Relaxed structures: monolayer Bi2Se3 on Ta(100)

The learned potential PET-MAD placed the sheet on the contact. DFT then relaxed the sheet and the contact's outer planes.

The sheet on a slab of the contact (Bi30Se45Ta100), relaxed in r2SCAN+rVV10:
175
Lattice="-4.1295 14.3049 0 -14.4531 -3.5762 0 0 0 30.1839" pbc="T T F"
Ta -7.227 -1.788 7.025
Ta -11.976 -1.431 7.025
Ta 0 0 7.025
Ta -4.749 0.358 7.025
Ta -9.498 0.715 7.025
Ta -14.247 1.073 7.025
Ta -2.271 2.503 7.025
Ta -7.02 2.861 7.025
Ta -11.769 3.219 7.025
Ta -4.542 5.007 7.025
Ta -9.291 5.364 7.025
Ta -14.04 5.722 7.025
Ta -2.065 7.152 7.025
Ta -6.814 7.51 7.025
Ta -11.562 7.868 7.025
Ta -16.311 8.225 7.025
Ta -4.336 9.656 7.025
Ta -9.085 10.013 7.025
Ta -13.834 10.371 7.025
Ta -6.607 12.159 7.025
Ta -9.601 -1.609 8.427
Ta -14.35 -1.252 8.427
Ta -2.374 0.179 8.427
Ta -7.123 0.536 8.427
Ta -11.872 0.894 8.427
Ta -4.646 2.682 8.427
Ta -9.395 3.04 8.427
Ta -14.143 3.397 8.427
Ta -2.168 4.828 8.427
Ta -6.917 5.185 8.427
Ta -11.666 5.543 8.427
Ta -16.415 5.901 8.427
Ta -4.439 7.331 8.427
Ta -9.188 7.689 8.427
Ta -13.937 8.046 8.427
Ta -6.71 9.835 8.427
Ta -11.459 10.192 8.427
Ta -16.208 10.55 8.427
Ta -4.233 11.98 8.427
Ta -8.982 12.338 8.427
Ta -7.227 -1.788 10.084
Ta -11.976 -1.431 10.084
Ta 0 0 10.084
Ta -4.749 0.358 10.084
Ta -9.498 0.715 10.084
Ta -14.247 1.073 10.084
Ta -2.271 2.503 10.084
Ta -7.02 2.861 10.084
Ta -11.769 3.219 10.084
Ta -4.542 5.007 10.084
Ta -9.291 5.364 10.084
Ta -14.04 5.722 10.084
Ta -2.065 7.152 10.084
Ta -6.814 7.51 10.084
Ta -11.562 7.868 10.084
Ta -16.311 8.225 10.084
Ta -4.336 9.656 10.084
Ta -9.085 10.013 10.084
Ta -13.834 10.371 10.084
Ta -6.607 12.159 10.084
Ta -9.653 -1.599 11.663
Ta -14.375 -1.232 11.722
Ta -2.402 0.193 11.722
Ta -7.152 0.552 11.726
Ta -11.89 0.886 11.744
Ta -4.637 2.697 11.727
Ta -9.372 3.053 11.726
Ta -2.138 4.833 11.682
Ta -6.871 5.18 11.68
Ta -11.639 5.52 11.692
Ta -16.416 5.864 11.719
Ta -4.425 7.311 11.73
Ta -9.146 7.71 11.742
Ta -13.924 8.03 11.719
Ta -4.246 11.983 11.701
Ta -9.013 12.342 11.684
Ta -14.139 3.378 11.783
Ta -6.726 9.863 11.751
Ta -11.465 10.201 11.751
Ta -16.221 10.539 11.762
Ta -7.353 -1.733 13.159
Ta -2.281 2.583 13.16
Ta -9.16 5.394 13.179
Ta -14.47 -3.477 13.317
Ta -12.102 -1.459 13.294
Ta -9.571 0.8 13.272
Ta -14.237 1.07 13.264
Ta -4.434 5.006 13.268
Ta -2.096 6.988 13.32
Ta -6.705 7.607 13.322
Ta -4.424 9.571 13.317
Ta -13.884 10.365 13.252
Ta -4.884 0.512 13.368
Ta -6.914 2.753 13.36
Ta -11.674 3.093 13.357
Ta -13.958 5.611 13.429
Ta -11.389 7.932 13.356
Ta -16.296 8.212 13.383
Ta -9.145 9.955 13.425
Ta -6.741 12.182 13.423
Se -9.277 12.417 14.418
Se -9.656 -1.572 14.455
Se -6.876 5.192 14.484
Se -11.411 5.497 14.456
Se -16.46 5.742 14.486
Se -13.757 8.001 14.498
Se -4.291 11.985 14.454
Se -2.432 0.366 14.559
Se -13.28 -2.452 15.464
Se -10.26 2.175 15.457
Se -5.687 8.644 15.486
Se -5.852 1.687 15.55
Se -3.401 5.582 15.574
Se -10.308 8.938 15.574
Se -14.322 1.172 15.892
Bi -15.611 9.809 15.969
Bi -7.323 11.006 16.346
Bi -13.831 5.136 16.463
Bi -3.473 2.746 17.345
Bi -8.127 3.506 17.262
Bi -17.167 7.458 17.319
Bi -5.372 -1.141 17.446
Bi -12.297 2.624 17.382
Bi -9.717 6.341 17.411
Bi -5.531 6.578 17.399
Bi -15.931 3.157 17.54
Bi -12.33 10.331 17.498
Bi -5.189 12.876 17.514
Bi -14.732 -1.09 17.609
Bi -9.767 -1.211 17.761
Se -7.925 7.638 18.973
Se -3.805 0.502 19.055
Se -10.153 4.046 19.101
Se -6.032 4.091 19.137
Se -3.763 7.841 19.063
Se -8.09 0.323 19.186
Se -10.235 11.13 19.179
Se -1.912 3.999 19.378
Se -12.187 7.542 19.522
Se -14.363 11.08 19.533
Se -12.259 0.236 19.621
Se -14.153 3.76 19.632
Se -5.802 11.3 19.654
Se -14.135 -3.195 19.762
Se -16.26 7.703 19.84
Bi -7.982 5.223 21.104
Bi -10.144 8.684 21.123
Bi -10.171 1.493 21.236
Bi -5.952 1.697 21.195
Bi -7.993 -1.871 21.284
Bi -12.141 5.288 21.325
Bi -3.909 5.266 21.307
Bi -5.901 8.816 21.348
Bi -7.931 12.397 21.341
Bi -14.134 1.507 21.444
Bi -1.732 1.575 21.444
Bi -16.253 5.136 21.421
Bi -12.183 -2.001 21.595
Bi -14.083 8.794 21.577
Bi -3.825 12.378 21.565
Se -7.995 2.917 22.664
Se -5.993 -0.593 22.797
Se -4.062 2.932 22.787
Se -10.046 6.437 22.79
Se -6.068 6.403 22.782
Se -7.924 10.042 22.786
Se -9.955 -0.646 22.948
Se -12.122 2.705 22.901
Se -1.979 6.309 22.948
Se -11.899 10.016 22.874
Se -14.182 6.269 22.975
Se -3.921 9.773 22.973
Se -6.185 13.611 23.036
Se -14.316 -0.951 23.15
Se -16.105 9.909 23.189

The sheet on a slab of the contact (Bi30Se45Ta120), relaxed in r2SCAN+rVV10:
195
Lattice="-4.1295 14.3049 0 -14.4531 -3.5762 0 0 0 31.8861" pbc="T T F"
Ta -9.601 -1.609 7.03
Ta -14.35 -1.252 7.03
Ta -2.374 0.179 7.03
Ta -7.123 0.536 7.03
Ta -11.872 0.894 7.03
Ta -4.646 2.682 7.03
Ta -9.395 3.04 7.03
Ta -14.143 3.397 7.03
Ta -2.168 4.828 7.03
Ta -6.917 5.185 7.03
Ta -11.666 5.543 7.03
Ta -16.415 5.901 7.03
Ta -4.439 7.331 7.03
Ta -9.188 7.689 7.03
Ta -13.937 8.046 7.03
Ta -6.71 9.835 7.03
Ta -11.459 10.192 7.03
Ta -16.208 10.55 7.03
Ta -4.233 11.98 7.03
Ta -8.982 12.338 7.03
Ta -7.227 -1.788 8.443
Ta -11.976 -1.431 8.443
Ta 0 0 8.443
Ta -4.749 0.358 8.443
Ta -9.498 0.715 8.443
Ta -14.247 1.073 8.443
Ta -2.271 2.503 8.443
Ta -7.02 2.861 8.443
Ta -11.769 3.219 8.443
Ta -4.542 5.007 8.443
Ta -9.291 5.364 8.443
Ta -14.04 5.722 8.443
Ta -2.065 7.152 8.443
Ta -6.814 7.51 8.443
Ta -11.562 7.868 8.443
Ta -16.311 8.225 8.443
Ta -4.336 9.656 8.443
Ta -9.085 10.013 8.443
Ta -13.834 10.371 8.443
Ta -6.607 12.159 8.443
Ta -9.601 -1.609 10.068
Ta -14.35 -1.252 10.068
Ta -2.374 0.179 10.068
Ta -7.123 0.536 10.068
Ta -11.872 0.894 10.068
Ta -4.646 2.682 10.068
Ta -9.395 3.04 10.068
Ta -14.143 3.397 10.068
Ta -2.168 4.828 10.068
Ta -6.917 5.185 10.068
Ta -11.666 5.543 10.068
Ta -16.415 5.901 10.068
Ta -4.439 7.331 10.068
Ta -9.188 7.689 10.068
Ta -13.937 8.046 10.068
Ta -6.71 9.835 10.068
Ta -11.459 10.192 10.068
Ta -16.208 10.55 10.068
Ta -4.233 11.98 10.068
Ta -8.982 12.338 10.068
Ta -7.227 -1.788 11.768
Ta -11.976 -1.431 11.768
Ta 0 0 11.768
Ta -4.749 0.358 11.768
Ta -9.498 0.715 11.768
Ta -14.247 1.073 11.768
Ta -2.271 2.503 11.768
Ta -7.02 2.861 11.768
Ta -11.769 3.219 11.768
Ta -4.542 5.007 11.768
Ta -9.291 5.364 11.768
Ta -14.04 5.722 11.768
Ta -2.065 7.152 11.768
Ta -6.814 7.51 11.768
Ta -11.562 7.868 11.768
Ta -16.311 8.225 11.768
Ta -4.336 9.656 11.768
Ta -9.085 10.013 11.768
Ta -13.834 10.371 11.768
Ta -6.607 12.159 11.768
Ta -9.654 -1.591 13.31
Ta -2.139 4.823 13.328
Ta -6.868 5.185 13.306
Ta -11.641 5.523 13.316
Ta -16.412 5.864 13.346
Ta -13.92 8.029 13.342
Ta -4.246 11.979 13.33
Ta -9.007 12.336 13.335
Ta -14.373 -1.23 13.37
Ta -2.398 0.197 13.35
Ta -7.154 0.548 13.36
Ta -11.893 0.884 13.381
Ta -4.643 2.708 13.366
Ta -9.375 3.044 13.355
Ta -14.135 3.372 13.411
Ta -4.432 7.309 13.383
Ta -9.147 7.716 13.384
Ta -6.735 9.86 13.397
Ta -11.46 10.205 13.386
Ta -16.221 10.541 13.395
Ta -7.35 -1.732 14.826
Ta -2.289 2.601 14.844
Ta -9.174 5.394 14.81
Ta -9.573 0.796 14.927
Ta -14.257 1.075 14.922
Ta -2.075 6.99 14.914
Ta -13.881 10.376 14.896
Ta -14.468 -3.482 14.961
Ta -12.091 -1.462 14.951
Ta -4.875 0.505 14.993
Ta -6.931 2.762 14.994
Ta -11.679 3.116 14.98
Ta -4.425 4.995 14.972
Ta -13.948 5.625 15.042
Ta -6.716 7.605 14.992
Ta -11.415 7.937 14.995
Ta -16.289 8.212 15.012
Ta -4.418 9.571 14.994
Ta -6.72 12.178 15.036
Ta -9.145 9.956 15.09
Se -9.648 -1.57 16.122
Se -6.93 5.185 16.098
Se -11.398 5.507 16.084
Se -16.429 5.712 16.128
Se -13.78 8.008 16.141
Se -4.265 11.992 16.097
Se -9.261 12.438 16.095
Se -2.429 0.363 16.204
Se -13.294 -2.417 17.108
Se -10.309 2.181 17.08
Se -5.487 8.471 17.141
Se -5.944 1.664 17.175
Se -10.44 8.979 17.209
Se -3.683 5.321 17.428
Se -14.561 1.204 17.509
Bi -15.686 9.777 17.629
Bi -7.305 10.626 17.747
Bi -13.817 5.059 18.112
Bi -3.612 2.712 18.9
Bi -12.442 2.432 18.953
Bi -8.125 3.314 19.006
Bi -17.258 7.384 18.973
Bi -12.548 10.295 19.034
Bi -5.373 12.685 19.107
Bi -16.266 3.176 19.248
Bi -9.538 12.844 19.152
Bi -14.876 -1.13 19.262
Bi -6.466 6.088 19.288
Bi -11.03 6.279 19.309
Bi -10 -1.313 19.465
Se -4.023 0.342 20.741
Se -10.304 3.948 20.7
Se -8.264 0.166 20.897
Se -6.124 3.894 20.915
Se -8.233 7.487 20.858
Se -10.434 10.921 20.887
Se -2.054 3.998 20.964
Se -3.92 7.604 20.998
Se -14.509 10.936 21.2
Se -14.342 -3.302 21.254
Se -12.42 0.147 21.263
Se -14.283 3.711 21.263
Se -12.454 7.467 21.256
Se -5.994 11.135 21.257
Se -16.383 7.581 21.5
Bi -10.331 1.373 22.907
Bi -8.209 5.106 22.886
Bi -6.165 8.629 22.891
Bi -12.323 12.271 22.928
Bi -8.145 12.286 22.911
Bi -6.122 1.495 22.988
Bi -1.959 1.455 22.995
Bi -16.541 5.018 22.997
Bi -4.056 5.159 23.001
Bi -10.293 8.6 22.974
Bi -12.406 -2.113 23.149
Bi -14.356 1.447 23.062
Bi -12.382 5.12 23.141
Bi -4.057 12.202 23.148
Bi -14.361 8.688 23.455
Se -8.174 2.735 24.413
Se -8.126 9.924 24.432
Se -6.154 -0.796 24.498
Se -4.177 2.736 24.481
Se -6.221 6.281 24.466
Se -10.189 -0.795 24.568
Se -12.319 2.599 24.584
Se -2.133 6.197 24.622
Se -10.175 6.286 24.557
Se -4.146 9.713 24.565
Se -12.11 9.908 24.648
Se -6.362 13.499 24.591
Se -14.519 -1.069 24.7
Se -14.307 6.199 24.748
Se -16.363 9.814 24.885
